Relaxed crystal structures

SrCrO3 (P4/mmm), relaxed in r2SCAN+U:
{"group": "P4/mmm", "cell": {"a": 3.87, "c": 3.713}, "sites": [["Cr", "1a", 0, 0, 0], ["Sr", "1d", 0.5, 0.5, 0.5], ["O", "2f", 0, 0.5, 0], ["O", "1b", 0, 0, 0.5]]}

LiCrO2 (P3m1), relaxed in r2SCAN+U:
{"group": "P3m1", "cell": {"a": 2.937, "c": 5.06}, "sites": [["Cr", "1a", 0, 0, 0], ["O", "1b", "1/3", "2/3", 0.1957], ["O", "1c", "2/3", "1/3", 0.7739], ["Li", "1b", "1/3", "2/3", 0.5604]]}
